Relaxed structures: R-3m Bi3Se4(0001) on Fm-3m BaF2(111)

1 cell of Bi3Se4(0001) on 1 of BaF2(111), with [2-1-10] along [10-1]; the film is strained by +0.6% and +0.6% in the plane and −0.9% along its normal. The learned potential PET-MAD placed the film on the substrate, for up to three pairs of terminations. DFT then relaxed up to 6 Å on each side of the interface, with the rest of the substrate held and the rest of the film rigid, and the same atoms of each slab alone.

The interface (Ba6Bi3F12Se4), relaxed in r2SCAN+rVV10:
25
Lattice="4.3524 0 0 -2.1762 3.7693 0 0 0 44.8" pbc="T T F"
F 2.177 3.768 6.64
Ba 2.173 1.251 7.465
F -0.001 2.509 8.373
F 2.177 1.258 10.11
Ba -0.005 2.512 11.019
F 0 0 11.92
F 0 2.513 13.697
Ba 0 0 14.586
F 2.176 1.256 15.474
F 0 0 17.251
Ba 2.176 1.256 18.139
F 0 2.513 19.028
F 2.176 1.256 20.805
Ba 0 2.512 21.698
F 2.176 3.769 22.62
F -0.001 2.512 24.345
Ba 2.176 3.768 25.252
F 2.173 1.256 26.079
Se -0.023 2.52 28.265
Bi 2.231 1.218 29.609
Se 4.322 0.011 31.541
Bi 0.038 2.484 33.143
Se 2.213 1.227 34.759
Bi -2.137 3.74 36.728
Se 0.036 2.483 38.104

The strained slab of R-3m Bi3Se4(0001) alone (Bi3Se4), relaxed in r2SCAN+rVV10:
7
Lattice="4.3524 0 0 -2.1762 3.7693 0 0 0 23.04" pbc="T T F"
Se -0.059 2.543 6.611
Bi 2.205 1.235 7.982
Se 4.294 0.029 9.921
Bi 0.01 2.503 11.518
Se 2.185 1.246 13.134
Bi -2.165 3.76 15.103
Se 0.008 2.502 16.479
